Relaxed structures from a DFT study of these cases:
- C on O's site with added F near the interface of amorphous SiO2 on amorphous InGaZnO4 (model 2)
- C on O's site near the interface of amorphous SiO2 on amorphous InGaZnO4 (model 2)

They can include metastable forms and reference structures, such as a clean host or a free molecule. Learned potentials proposed many of the starting structures, and made any amorphous part.

A periodic cell (CGa20In20O149Si35Zn20, charge +4), relaxed in r2SCAN:
245
Lattice="11 0 0 0 11 0 0 0 26.7144" pbc="T T T"
O 3.702 8.922 0.128
Zn 10.677 3.36 0.202
Zn 8.854 0.901 0.546
O 6.983 1.389 0.476
O 7.274 3.91 0.544
O 6.785 6.888 0.69
O 7.143 9.466 0.914
Ga 2.939 10.402 1.045
O 10 10.496 1.091
Zn 2.799 7.524 1.223
O 10.079 7.727 1.194
Zn 2.615 2.875 1.345
Zn 0.176 6.123 1.385
O 1.012 4.103 1.566
Zn 0.308 0.752 1.686
O 9.564 2.429 1.714
O 3.938 6.114 1.716
Zn 6.393 0.06 1.79
O 1.675 9.178 1.823
O 2.219 0.99 1.851
O 9.271 5.275 2.029
O 4.551 10.555 2.061
In 8.855 9.034 2.259
In 7.844 3.34 2.542
In 5.802 6.52 2.469
O 1.34 6.682 2.933
O 3.251 3.293 3.144
In 10.901 3.494 3.178
O 8.114 10.811 3.227
O 7.599 7.571 3.347
O 6.509 1.935 3.437
In 2.926 5.391 3.441
Ga 1.233 8.449 3.546
O 6.925 5.002 3.55
O 0.351 1.52 3.747
Ga 8.679 5.959 3.681
Zn 2.254 1.482 3.801
Ga 4.297 10.178 3.807
O 10.536 9.355 3.935
Zn 4.829 2.588 4.028
Zn 9.92 0.276 4.232
O 4.668 6.272 4.301
O 2.998 8.97 4.286
O 9.378 4.066 4.373
O 3.859 0.835 4.559
Ga 7.103 0.572 4.667
O 5.855 10.001 4.758
Zn 6.858 8.35 5
O 1.655 4.614 5.133
O 9.613 6.802 5.094
Ga 5.864 5.208 5.249
O 8.765 1.183 5.533
O 1.119 7.776 5.517
Ga 10.014 8.605 5.605
O 4.652 3.753 5.673
O 8.266 9.245 6.026
In 0.282 5.903 6.117
Ga 2.82 8.335 6.05
O 7.242 4.306 6.228
O 6.558 6.789 6.242
In 9.206 3.149 6.325
Ga 2.873 3.773 6.273
O 6.294 1.166 6.368
In 4.343 0.513 6.614
O 0.238 10.896 6.595
O 2.631 1.945 6.666
O 3.644 6.979 6.962
C 0.036 9.691 7.025
Ga 7.99 5.855 7.133
O 3.208 9.817 7.086
O 9.686 5.019 7.215
Zn 6.289 2.985 7.32
Zn 8.045 0.639 7.368
O 0.018 2.891 7.449
Ga 1.019 1.412 7.464
Ga 7.948 8.858 7.821
Zn 5.372 7.209 7.87
O 2.802 4.326 8.022
O 8.115 2.451 8.103
O 8.857 7.307 8.098
O 0.593 9.308 8.097
O 0.946 6.246 8.157
Ga 2.818 6.179 8.431
O 6.256 8.726 8.596
O 4.377 0.755 8.706
O 8.519 10.362 8.654
Zn 3.377 2.636 8.843
Zn 10.987 4.48 8.827
O 7.107 5.568 8.832
O 5.409 3.246 9.001
In 2.939 10.186 9.131
O 1.612 1.005 9.161
Ga 0.528 7.794 9.427
O 4.413 6.213 9.529
O 2.444 7.845 9.646
Ga 5.698 4.863 9.841
Ga 8.685 6.179 9.752
Ga 8.604 2.659 9.869
O 9.969 1.457 10.102
O 9.326 4.352 10.188
Zn 9.617 10.566 10.235
O 10.395 6.684 10.293
In 5.316 1.519 10.482
Ga 0.687 1.884 10.551
In 6.704 8.944 10.628
O 0.966 3.751 10.656
O 0.005 9.225 10.676
O 3.553 2.599 10.784
O 7.323 2.109 11.1
O 7.857 7.154 11.099
O 3.239 10.439 11.105
Ga 3.58 7.213 11.181
O 5.837 10.721 11.392
Ga 2.635 3.906 11.609
O 5.99 4.803 11.627
O 8.431 9.768 11.609
O 5.238 7.968 11.842
Zn 10.511 4.769 11.868
O 3.12 5.628 12.029
In 1.409 10.051 11.99
O 0.871 1.098 12.168
In 9.648 8.005 12.195
O 2.658 8.211 12.496
Zn 6.967 3.439 12.631
In 7.396 0.361 12.663
In 6.713 6.415 12.785
O 10.727 6.356 12.884
In 4.24 9.704 12.918
O 2.431 3.528 13.377
O 6.072 1.985 13.473
O 10.291 3.534 13.521
O 8.061 4.808 13.486
Zn 1.282 7.177 13.482
O 0.275 9.032 13.591
O 9.019 0.769 13.77
O 8.148 7.646 13.757
In 0.841 2.171 13.938
O 2.409 10.511 13.936
In 3.389 5.144 14.221
O 5.631 10.621 14.163
O 5.222 6.267 14.332
Si 9.162 4.167 14.539
Si 1.125 9.907 14.715
Si 5.53 1.147 14.777
O 0.134 0.146 15.085
Si 9.477 0.053 15.124
O 4.039 1.606 15.182
O 2.155 6.563 15.168
O 8.28 3.073 15.339
Si 8.175 8.149 15.306
O 8.874 9.583 15.255
O 4.037 8.286 15.586
O 1.57 2.593 15.742
O 9.866 5.057 15.703
Si 5.29 7.249 15.673
O 6.613 8.126 15.747
O 6.514 1.322 16.048
O 1.489 8.996 15.98
Si 3.092 2.492 16.149
O 3.829 4.043 16.138
Si 2.573 7.811 16.163
O 8.975 7.32 16.408
O 9.093 0.838 16.461
Si 7.949 1.964 16.468
O 5.066 6.239 16.904
Si 9.434 5.907 17.031
Si 4.635 4.772 17.421
O 3.144 1.97 17.654
O 2.698 7.482 17.71
O 5.933 3.937 17.794
O 8.204 5.205 17.809
O 8.032 2.554 17.954
O 10.597 6.187 18.114
O 0.773 0.739 18.415
Si 7.418 3.951 18.45
O 3.673 4.82 18.69
Si 2.034 1.734 18.803
O 1.393 3.124 19.306
Si 2.668 7.859 19.291
O 9.911 9.743 19.263
O 3.063 9.398 19.542
Si 10.893 0.017 19.584
Si 10.892 6.514 19.688
O 1.2 7.45 19.799
O 2.944 1.041 19.952
O 7.425 3.978 20.05
O 3.734 6.977 20.113
Si 3.811 5.375 20.221
O 9.956 1.093 20.387
O 9.732 7.385 20.417
O 0.089 5.099 20.466
Si 9.331 8.939 20.592
Si 2.605 10.582 20.553
Si 1.226 3.964 20.672
O 1.006 10.49 20.655
O 5.202 5.024 20.898
O 7.741 8.968 20.962
O 2.609 4.712 21.059
Si 6.611 4.438 21.363
Si 9.405 0.522 21.807
O 9.851 9.915 21.847
O 7.785 0.453 21.919
O 0.933 2.906 21.87
O 3.238 10.505 22.014
O 7.443 5.572 22.134
Si 7.281 9.915 22.219
O 6.325 3.17 22.334
O 5.692 9.754 22.322
O 10.024 1.433 22.995
Si 4.488 10.568 22.998
Si 0.427 2.2 23.207
O 5.032 1.05 23.339
O 9.723 4.94 23.307
Si 8.366 5.857 23.414
O 9.018 7.348 23.375
Si 5.606 2.52 23.592
O 7.884 9.624 23.721
O 1.413 1.139 23.979
O 4.283 3.377 24.087
O 1.096 5.9 24.228
O 0.385 3.348 24.374
Si 10.856 4.871 24.417
Si 8.988 8.626 24.354
O 3.982 9.898 24.384
O 7.609 5.524 24.785
O 3.365 7.304 24.794
O 10.399 9.226 24.815
O 6.634 2.554 24.875
Si 2.232 6.278 25.317
Si 4.179 8.619 25.321
O 5.767 8.359 25.44
Si 1.445 1.131 25.59
Si 3.673 3.473 25.552
O 2.935 4.877 25.821
O 8.329 8.055 25.779
O 2.591 2.299 26.041
O 10.298 5.004 25.991
O 1.802 10.676 26.222
O 0.1 1.576 26.416
Si 6.434 2.764 26.457
Si 6.918 8.283 26.541
O 1.451 6.982 26.586
O 4.833 3.132 26.689
In 8.373 5.704 26.663
In 0.208 9.013 26.662

A periodic cell (CGa20In20O149Si35Zn20, charge +4), relaxed in r2SCAN:
245
Lattice="11 0 0 0 11 0 0 0 26.7144" pbc="T T T"
O 4.896 3.281 0.011
O 3.858 9.136 0.169
Zn 10.59 3.36 0.362
O 6.666 1.208 0.539
O 7.462 3.632 0.535
O 6.792 6.711 0.633
Zn 5.673 10.579 0.832
O 7.023 9.273 0.931
O 9.804 10.479 0.979
Ga 2.703 10.519 1.109
Zn 2.825 7.647 1.203
O 10.094 7.74 1.312
Zn 0.054 0.82 1.409
Zn 8.362 0.774 1.377
Zn 2.51 2.864 1.373
Zn 0.174 6.124 1.44
O 0.963 4.142 1.662
O 3.991 6.273 1.69
O 1.62 9.169 1.794
O 9.683 2.333 1.931
O 1.858 1.053 1.98
O 9.205 5.28 1.983
O 4.275 10.884 2.039
In 8.889 9.071 2.34
In 5.851 6.598 2.487
In 7.997 3.455 2.663
O 1.371 6.7 2.952
O 3.291 3.328 3.083
O 7.624 7.64 3.34
O 8.374 10.961 3.251
In 0.129 3.507 3.435
In 2.989 5.432 3.37
O 6.645 2.127 3.559
O 6.968 5.102 3.583
Ga 1.268 8.472 3.561
Ga 8.722 6.035 3.663
Ga 4.371 10.29 3.757
Zn 2.249 1.454 3.882
Zn 4.875 2.639 3.962
O 10.611 9.442 3.959
O 3.108 9.026 4.206
Zn 10.1 0.397 4.328
O 4.691 6.304 4.294
O 0.479 1.752 4.439
O 9.448 4.185 4.381
O 5.997 10.071 4.538
Ga 7.189 0.664 4.611
O 3.916 0.905 4.576
O 9.679 6.911 5.031
Zn 6.887 8.409 5.017
O 1.658 4.615 5.06
Ga 5.899 5.248 5.255
O 1.228 7.845 5.457
O 8.808 1.25 5.576
O 4.666 3.802 5.639
Ga 10.045 8.693 5.612
In 0.319 5.977 6.015
Ga 2.937 8.37 5.978
O 8.295 9.293 6.043
Ga 2.897 3.827 6.244
O 6.628 6.839 6.221
O 7.267 4.347 6.251
O 6.332 1.157 6.362
In 9.256 3.201 6.354
In 4.371 0.577 6.631
O 0.272 10.914 6.619
O 2.687 2.018 6.744
O 3.776 7.05 6.931
O 3.242 9.86 7.027
Ga 8.037 5.902 7.146
C 0.084 9.71 7.054
O 9.734 5.093 7.172
Zn 6.333 2.99 7.305
Zn 8.078 0.67 7.367
Ga 1.024 1.478 7.437
O 0.044 2.97 7.535
Ga 7.989 8.886 7.845
O 1.059 6.396 7.939
Zn 5.475 7.199 7.903
O 2.811 4.411 7.986
O 8.139 2.485 8.119
O 0.631 9.32 8.127
O 8.891 7.343 8.157
Ga 2.883 6.269 8.365
O 6.293 8.76 8.612
O 4.359 0.75 8.714
O 8.552 10.396 8.656
Zn 3.402 2.705 8.793
Zn 0.111 4.638 8.795
O 7.09 5.639 8.822
O 5.416 3.249 8.973
O 1.548 0.964 9.134
In 2.89 10.192 9.071
Ga 0.51 7.7 9.374
O 4.439 6.225 9.527
O 2.436 7.812 9.642
Ga 5.707 4.855 9.824
Ga 8.697 6.103 9.802
Ga 8.557 2.62 9.907
O 10.564 6.242 9.979
O 9.919 1.423 10.157
Zn 9.61 10.525 10.254
In 5.25 1.478 10.486
Ga 0.654 1.859 10.523
O 9.029 4.305 10.454
O 0.912 3.718 10.647
In 6.706 8.92 10.644
O 3.52 2.621 10.732
O 10.903 9.034 10.673
O 7.245 2.025 11.101
O 7.96 7.163 11.13
O 3.189 10.414 11.054
Ga 3.588 7.185 11.157
O 5.773 10.673 11.414
Ga 2.576 3.899 11.582
O 5.974 4.795 11.615
O 8.395 9.788 11.647
O 5.255 7.92 11.84
Zn 10.416 4.722 11.861
In 1.373 9.984 11.925
O 3.075 5.617 12.021
O 0.844 1.041 12.137
In 9.582 8.091 12.351
O 2.663 8.2 12.466
Zn 6.97 3.417 12.583
In 7.339 0.364 12.675
O 10.712 6.398 12.718
In 6.712 6.376 12.783
In 4.221 9.704 12.883
O 2.418 3.491 13.35
Zn 1.288 7.116 13.39
O 6.056 1.997 13.494
O 10.283 3.527 13.547
O 8.018 4.759 13.534
O 0.254 9.021 13.549
O 8.969 0.733 13.795
O 8.103 7.587 13.825
In 0.827 2.133 13.906
O 2.383 10.488 13.897
In 3.384 5.104 14.2
O 5.602 10.617 14.157
O 5.205 6.25 14.33
Si 9.143 4.136 14.568
Si 1.106 9.891 14.681
Si 5.509 1.139 14.781
Si 9.455 0.01 15.133
O 0.111 0.122 15.068
O 2.113 6.524 15.108
O 4.016 1.592 15.172
O 8.899 9.515 15.246
O 8.322 3.026 15.403
Si 8.116 8.126 15.365
O 3.981 8.256 15.564
O 1.546 2.567 15.718
O 9.833 5.087 15.694
Si 5.247 7.241 15.664
O 6.544 8.159 15.76
O 1.438 8.956 15.936
O 6.496 1.291 16.052
Si 3.065 2.473 16.136
O 3.796 4.029 16.132
Si 2.515 7.766 16.119
O 9.059 0.752 16.489
Si 7.937 1.901 16.495
O 8.855 7.287 16.497
O 5.037 6.231 16.899
Si 9.414 5.884 17.057
Si 4.646 4.745 17.395
O 3.134 1.935 17.635
O 5.969 3.913 17.679
O 2.628 7.423 17.666
O 8.26 5.115 17.878
O 8.004 2.463 17.992
O 10.606 6.204 18.097
O 0.758 0.738 18.408
Si 7.402 3.879 18.446
O 3.75 4.753 18.71
Si 2.031 1.719 18.791
Si 2.654 7.831 19.242
O 1.414 3.132 19.261
O 9.894 9.741 19.256
O 3.044 9.377 19.468
Si 10.885 0.007 19.576
Si 10.888 6.505 19.679
O 1.208 7.421 19.809
O 2.931 1.015 19.944
O 7.305 3.897 20.039
O 3.755 6.97 20.039
Si 3.824 5.374 20.218
O 9.97 1.079 20.405
O 0.064 5.075 20.439
O 9.732 7.38 20.409
Si 2.599 10.539 20.513
Si 1.226 3.962 20.63
Si 9.335 8.935 20.591
O 1.002 10.449 20.626
O 2.586 4.746 21.027
O 5.172 5.05 20.991
O 7.747 8.982 20.965
Si 6.586 4.417 21.378
Si 9.456 0.508 21.839
O 0.968 2.869 21.8
O 9.871 9.892 21.855
O 7.837 0.458 21.983
O 3.233 10.408 21.974
O 7.504 5.533 22.072
Si 7.307 9.922 22.233
O 5.715 9.8 22.313
O 6.333 3.184 22.395
O 10.123 1.407 23.009
Si 4.476 10.581 22.953
O 4.918 1.101 23.247
Si 0.516 2.206 23.175
O 9.742 4.891 23.332
O 9.017 7.299 23.347
Si 8.383 5.805 23.382
Si 5.566 2.515 23.612
O 7.884 9.568 23.73
O 1.536 1.18 23.96
O 4.287 3.422 24.132
O 0.529 3.385 24.303
O 1.067 5.957 24.281
Si 9.002 8.57 24.332
Si 10.889 4.848 24.431
O 4.045 9.938 24.383
O 7.575 5.469 24.728
O 10.434 9.136 24.768
O 6.565 2.405 24.91
O 3.31 7.396 24.884
Si 4.203 8.674 25.342
Si 2.199 6.326 25.372
O 5.771 8.277 25.427
Si 1.493 1.218 25.569
Si 3.714 3.551 25.61
O 8.372 7.985 25.774
O 2.926 4.932 25.858
O 10.307 4.936 25.999
O 2.683 2.319 26.111
O 1.768 10.745 26.225
O 0.154 1.71 26.333
Si 6.405 2.641 26.495
Si 6.943 8.106 26.504
In 8.337 5.502 26.608
O 1.434 7.021 26.649
In 0.079 8.988 26.668

A periodic cell (CGa20In20O149Si35Zn20, charge +2), relaxed in r2SCAN:
245
Lattice="11 0 0 0 11 0 0 0 26.7144" pbc="T T T"
O 3.807 8.994 0.142
Zn 10.514 3.299 0.419
O 6.708 1.22 0.515
O 7.481 3.651 0.519
O 6.797 6.734 0.642
O 7.057 9.293 0.874
O 9.847 10.432 0.955
Zn 5.775 10.643 1.006
Ga 2.745 10.423 1.084
Zn 2.826 7.513 1.179
O 10.04 7.638 1.199
Zn 8.413 0.746 1.328
Zn 2.405 2.821 1.392
Zn 0.167 6.067 1.448
Zn 0.086 0.769 1.478
O 0.869 4.102 1.698
O 4.029 6.161 1.667
O 1.597 9.098 1.68
O 9.62 2.268 1.909
O 1.919 0.959 1.968
O 9.167 5.244 2.015
O 4.292 10.659 2.089
In 8.921 9.021 2.312
In 5.852 6.631 2.5
In 7.978 3.44 2.678
O 1.452 6.693 2.854
O 3.192 3.309 3.067
O 8.317 10.931 3.198
O 7.622 7.656 3.347
In 3.021 5.415 3.41
O 6.562 2.117 3.485
Ga 1.289 8.444 3.461
In 0.177 3.565 3.584
O 6.931 5.107 3.62
Ga 8.686 6.026 3.689
O 10.66 9.444 3.739
Zn 2.213 1.327 3.927
Zn 4.793 2.623 3.927
Ga 4.381 10.154 3.858
Zn 9.928 0.465 4.232
O 2.957 9.046 4.235
O 0.411 1.657 4.297
O 4.664 6.423 4.261
O 9.367 4.125 4.404
O 3.929 0.835 4.529
O 6.085 10.011 4.491
Ga 7.082 0.686 4.585
O 9.76 6.908 4.88
O 1.526 4.658 5.029
Zn 7.145 8.468 5.122
Ga 5.782 5.305 5.252
O 4.501 3.895 5.448
O 8.653 1.276 5.539
O 1.07 7.782 5.467
Ga 10.362 8.774 5.481
Ga 2.714 8.506 6.087
O 8.636 9.207 6.127
Ga 2.811 3.861 6.206
In 0.137 5.926 6.152
O 6.481 6.914 6.24
O 6.207 1.157 6.352
In 9.011 3.309 6.377
O 7.01 4.37 6.359
O 2.502 2.026 6.456
C 0.387 10.263 6.538
In 4.201 0.618 6.629
O 1.643 10.163 6.706
O 3.499 6.955 6.826
O 4.113 9.531 6.845
O 10.812 0.329 6.988
Zn 7.989 0.518 7.337
O 10.941 3.284 7.301
O 9.368 5.311 7.267
Zn 6.226 2.891 7.378
Ga 7.603 5.916 7.422
Zn 5.201 7.868 7.391
Ga 0.938 1.771 7.451
O 2.808 4.411 7.927
Ga 9.175 8.783 7.932
O 8.083 2.394 8.108
O 0.823 6.171 8.142
Ga 2.724 6.288 8.379
O 8.012 7.464 8.54
O 4.226 0.704 8.685
Zn 10.855 4.617 8.831
O 8.244 10.229 8.753
Zn 3.219 2.815 8.986
O 5.258 3.171 8.978
O 2.218 8.115 9.043
O 1.596 1.669 9.143
O 7.079 5.222 9.114
Ga 0.303 8.111 9.118
In 3.579 9.736 9.15
O 5.29 8.535 9.172
O 4.014 5.986 9.798
Ga 8.477 2.781 9.87
Ga 5.479 4.753 9.942
Ga 8.612 6.189 9.909
O 9.86 1.608 10.197
O 9.39 4.421 10.239
O 0.265 9.738 10.178
Zn 9.601 10.695 10.157
O 10.27 7.069 10.293
In 6.934 8.887 10.341
In 5.123 1.387 10.489
Ga 0.58 2.059 10.612
O 3.695 2.848 10.91
O 0.962 3.885 10.898
O 7.194 2.183 11.074
O 3.438 10.677 11.05
Ga 3.865 7.019 11.346
O 7.82 7.107 11.285
O 5.995 10.64 11.269
O 8.572 9.722 11.565
In 1.524 10.166 11.728
Ga 2.615 3.956 11.797
O 5.795 4.863 11.759
Zn 10.497 4.721 11.996
O 5.343 7.915 12.066
O 2.674 8.261 12.055
O 0.908 1.165 12.156
In 9.636 7.966 12.277
O 3.008 5.694 12.372
In 7.453 0.355 12.54
Zn 6.81 3.447 12.619
In 4.354 9.715 12.751
O 10.761 6.332 12.908
In 6.712 6.417 12.92
Zn 1.464 7.085 13.134
O 0.348 9.025 13.319
O 6.134 1.92 13.52
O 2.502 3.442 13.544
O 8.042 4.732 13.5
O 10.285 3.462 13.624
O 8.968 0.7 13.793
O 2.484 10.422 13.777
O 8.205 7.572 13.916
In 0.875 2.124 13.987
O 5.683 10.538 14.123
In 3.429 5.078 14.395
O 5.276 6.189 14.511
Si 1.165 9.84 14.496
Si 9.121 4.114 14.579
Si 5.616 1.03 14.786
O 0.178 0.075 14.932
O 2.155 6.576 15.071
Si 9.528 10.995 15.104
O 4.141 1.506 15.255
O 8.24 3.058 15.428
Si 8.195 8.118 15.436
O 8.963 9.525 15.369
O 9.819 5.049 15.721
O 4.049 8.249 15.679
O 1.626 2.409 15.828
Si 5.303 7.226 15.797
O 1.47 8.977 15.817
O 6.625 8.113 15.881
O 6.617 1.141 16.064
Si 2.529 7.793 16.094
Si 3.16 2.367 16.196
O 3.848 3.955 16.223
O 9.245 0.845 16.436
Si 8.006 1.868 16.489
O 8.936 7.284 16.585
O 5.041 6.214 17.041
Si 9.45 5.848 17.087
Si 4.687 4.698 17.469
O 3.236 1.868 17.715
O 6.012 3.867 17.727
O 2.546 7.449 17.656
O 8.299 5.083 17.926
O 8.05 2.414 18.003
O 10.662 6.116 18.126
O 0.817 0.7 18.433
Si 7.453 3.828 18.472
Si 2.087 1.68 18.829
O 3.771 4.664 18.77
Si 2.646 7.804 19.234
O 9.931 9.701 19.245
O 1.463 3.095 19.293
O 3.054 9.343 19.489
Si 10.92 10.967 19.577
Si 10.914 6.451 19.7
O 1.223 7.38 19.854
O 2.95 0.979 20.013
O 3.762 6.931 20.002
O 7.339 3.848 20.067
Si 3.84 5.344 20.245
O 9.994 1.039 20.393
O 9.739 7.335 20.394
O 0.091 5.03 20.478
Si 2.612 10.493 20.548
Si 9.351 8.893 20.571
O 1.015 10.403 20.647
Si 1.26 3.922 20.664
O 7.76 8.951 20.93
O 5.205 5.052 21.003
O 2.609 4.722 21.073
Si 6.601 4.38 21.394
Si 9.471 0.466 21.824
O 0.994 2.82 21.82
O 9.879 9.848 21.837
O 7.85 0.422 21.946
O 3.241 10.343 22.006
O 7.509 5.487 22.108
Si 7.32 9.885 22.206
O 5.727 9.764 22.288
O 6.311 3.136 22.382
O 10.135 1.355 22.998
Si 4.496 10.529 22.972
Si 0.526 2.155 23.193
O 4.946 1.047 23.255
O 9.737 4.84 23.345
O 9.031 7.263 23.335
Si 8.393 5.77 23.416
Si 5.569 2.474 23.621
O 7.905 9.538 23.694
O 1.546 1.141 23.978
O 4.281 3.364 24.133
O 1.063 5.886 24.245
O 0.51 3.325 24.316
Si 9.015 8.539 24.319
O 4.069 9.886 24.39
Si 10.88 4.791 24.452
O 7.606 5.458 24.773
O 3.31 7.336 24.797
O 10.448 9.1 24.751
O 6.591 2.4 24.895
Si 2.2 6.28 25.324
Si 4.196 8.597 25.33
O 5.767 8.214 25.392
Si 1.511 1.187 25.595
Si 3.724 3.517 25.622
O 8.357 7.975 25.739
O 2.937 4.9 25.827
O 10.309 4.879 26.011
O 2.689 2.301 26.125
O 1.825 10.712 26.196
O 0.182 1.673 26.375
Si 6.438 2.655 26.485
Si 6.935 8.107 26.481
O 1.433 6.967 26.591
O 4.923 3.265 26.71
In 8.379 5.547 26.667
In 0.115 8.938 26.655

A periodic cell (CGa20In20O149Si35Zn20, charge +4), relaxed in r2SCAN:
245
Lattice="11 0 0 0 11 0 0 0 26.7144" pbc="T T T"
O 4.901 3.275 0.013
O 3.907 9.156 0.136
Zn 10.58 3.35 0.354
O 7.473 3.589 0.508
O 6.636 1.173 0.551
O 6.786 6.682 0.591
Zn 5.647 10.53 0.827
O 7.022 9.243 0.889
O 9.79 10.47 0.934
Zn 2.87 7.661 1.147
Ga 2.711 10.537 1.095
O 10.093 7.713 1.268
Zn 0.05 0.799 1.377
Zn 8.35 0.758 1.364
Zn 2.497 2.877 1.375
Zn 0.186 6.118 1.442
O 0.942 4.147 1.662
O 3.978 6.272 1.691
O 1.639 9.155 1.72
O 9.683 2.307 1.918
O 9.183 5.254 1.935
O 1.852 1.054 1.977
O 4.267 10.818 2.071
In 8.866 9.054 2.276
In 5.851 6.593 2.458
In 7.983 3.433 2.644
O 1.355 6.708 2.997
O 3.262 3.348 3.09
O 8.34 10.95 3.24
O 7.602 7.637 3.308
In 0.113 3.474 3.424
In 2.992 5.457 3.399
O 6.604 2.135 3.538
Ga 1.246 8.501 3.476
O 6.952 5.092 3.561
Ga 8.7 6.013 3.601
O 10.58 9.43 3.762
Ga 4.344 10.265 3.803
Zn 2.24 1.456 3.891
Zn 4.848 2.67 3.979
O 2.998 9.059 4.243
Zn 10.061 0.398 4.319
O 9.416 4.145 4.335
O 4.71 6.34 4.281
O 0.468 1.73 4.455
Ga 7.157 0.683 4.59
O 3.913 0.911 4.569
O 5.983 10.057 4.572
O 9.698 6.877 4.902
Zn 6.903 8.396 5.011
O 1.661 4.671 5.086
Ga 5.9 5.27 5.252
Ga 10.093 8.669 5.415
O 1.01 8 5.51
O 8.77 1.281 5.553
O 4.634 3.86 5.646
In 0.282 6.002 5.993
Ga 2.758 8.478 6.035
O 8.389 9.157 6.029
O 6.326 1.201 6.348
In 9.223 3.23 6.33
Ga 2.881 3.883 6.292
O 7.251 4.367 6.251
O 6.594 6.85 6.265
O 10.75 10.315 6.265
In 4.365 0.665 6.635
O 2.686 2.079 6.721
O 3.629 7.112 6.904
O 3.288 9.917 7.038
O 9.704 5.128 7.114
Ga 8.007 5.917 7.209
Zn 8.058 0.694 7.349
Zn 6.331 3.028 7.329
C 0.458 10.638 7.26
Ga 1.024 1.553 7.466
O 0.041 3.051 7.5
Zn 5.344 7.342 7.81
Ga 8.057 8.86 7.846
O 0.993 6.547 7.906
O 2.67 4.463 8.047
O 8.145 2.504 8.127
O 0.795 9.796 8.153
O 8.916 7.323 8.253
Ga 2.829 6.315 8.397
O 6.336 8.746 8.586
O 8.541 10.415 8.618
O 4.411 0.776 8.717
Zn 0.173 4.637 8.706
Zn 3.318 2.754 8.909
O 5.349 3.295 8.945
O 7.181 5.512 8.872
In 2.841 10.379 9.053
O 1.744 1.337 9.204
O 4.48 6.281 9.465
Ga 0.466 7.586 9.478
O 2.363 7.663 9.741
Ga 5.693 4.886 9.816
Ga 8.598 2.6 9.909
Ga 8.692 6.001 9.899
O 10.57 6.06 9.984
O 9.982 1.399 10.081
Zn 9.591 10.51 10.217
In 5.298 1.504 10.467
Ga 0.658 1.908 10.603
In 6.683 8.886 10.628
O 10.869 8.98 10.627
O 8.955 4.232 10.651
O 3.64 2.68 10.847
O 0.944 3.739 10.772
O 3.12 10.385 11.031
O 7.284 1.966 11.082
O 7.959 7.136 11.171
Ga 3.58 7.178 11.193
O 5.736 10.653 11.394
O 5.99 4.799 11.608
O 8.381 9.778 11.617
Ga 2.615 3.896 11.671
Zn 10.459 4.701 11.911
O 5.244 7.916 11.852
In 1.33 9.96 11.925
O 3.132 5.616 12.083
O 0.794 1.021 12.183
In 9.533 8.101 12.399
Zn 7.042 3.418 12.52
O 2.651 8.208 12.497
In 7.303 0.33 12.671
O 10.708 6.428 12.699
In 6.698 6.354 12.822
In 4.194 9.72 12.87
O 2.395 3.52 13.435
Zn 1.273 7.123 13.413
O 6.101 2.016 13.48
O 0.225 9.043 13.545
O 10.271 3.499 13.587
O 7.993 4.737 13.611
O 8.9 0.615 13.852
O 8.069 7.591 13.871
O 2.358 10.505 13.903
In 0.828 2.124 13.963
O 5.564 10.646 14.137
In 3.392 5.131 14.253
O 5.202 6.289 14.375
Si 9.139 4.11 14.615
Si 1.084 9.908 14.687
Si 5.51 1.174 14.756
O 0.087 0.13 15.097
O 4.026 1.666 15.139
O 2.088 6.537 15.123
Si 9.435 10.944 15.192
Si 8.085 8.096 15.426
O 8.999 9.409 15.361
O 8.378 2.986 15.484
O 3.942 8.292 15.58
O 9.855 5.083 15.71
Si 5.224 7.301 15.695
O 1.55 2.559 15.778
O 6.507 8.244 15.776
O 1.398 8.962 15.938
O 6.476 1.282 16.044
Si 2.482 7.781 16.13
Si 3.083 2.498 16.154
O 3.788 4.07 16.18
O 9.013 0.676 16.544
Si 7.916 1.85 16.534
O 8.681 7.162 16.566
O 5.001 6.301 16.939
Si 9.441 5.843 17.093
Si 4.707 4.78 17.399
O 6.09 4.005 17.5
O 3.192 1.922 17.637
O 2.589 7.42 17.672
O 7.929 2.373 18.049
O 8.449 4.98 18.017
O 10.657 6.289 18.061
O 0.787 0.753 18.396
Si 7.408 3.837 18.444
Si 2.068 1.724 18.781
O 3.94 4.694 18.79
O 1.462 3.149 19.232
Si 2.663 7.835 19.242
O 9.916 9.753 19.231
O 3.052 9.384 19.447
Si 10.903 0.021 19.555
Si 10.908 6.525 19.662
O 2.949 1.02 19.948
O 1.234 7.424 19.851
O 7.107 3.881 20.004
O 3.788 6.978 20.004
Si 3.863 5.394 20.263
O 9.984 1.089 20.385
O 0.059 5.072 20.385
O 9.744 7.393 20.387
Si 2.608 10.54 20.499
Si 1.236 3.977 20.598
Si 9.351 8.948 20.564
O 1.012 10.458 20.61
O 7.762 8.999 20.931
O 2.573 4.788 21.003
O 5.134 5.127 21.18
Si 6.555 4.429 21.405
Si 9.475 0.516 21.821
O 0.984 2.88 21.768
O 9.885 9.899 21.833
O 7.857 0.467 21.975
O 7.575 5.505 22.013
O 3.238 10.382 21.957
Si 7.325 9.928 22.207
O 5.732 9.811 22.28
O 6.36 3.191 22.424
Si 4.487 10.581 22.921
O 10.152 1.413 22.988
Si 0.546 2.211 23.147
O 4.906 1.109 23.196
O 9.781 4.879 23.303
Si 8.421 5.788 23.342
O 9.042 7.287 23.314
Si 5.565 2.503 23.61
O 7.896 9.553 23.7
O 1.563 1.184 23.939
O 4.293 3.414 24.133
O 0.571 3.384 24.282
O 1.083 5.958 24.27
Si 9.014 8.555 24.301
Si 10.914 4.839 24.416
O 4.072 9.944 24.356
O 7.598 5.445 24.679
O 10.444 9.127 24.741
O 6.548 2.349 24.913
O 3.309 7.41 24.87
Si 4.226 8.677 25.306
Si 2.212 6.326 25.359
O 5.784 8.247 25.377
Si 1.505 1.229 25.549
Si 3.723 3.553 25.61
O 8.381 7.962 25.738
O 2.949 4.942 25.85
O 10.316 4.917 25.974
O 2.681 2.334 26.112
O 1.795 10.759 26.204
O 0.159 1.708 26.311
Si 6.395 2.602 26.495
Si 6.949 8.076 26.461
In 8.335 5.467 26.569
O 1.45 7.011 26.642
In 0.083 8.969 26.639
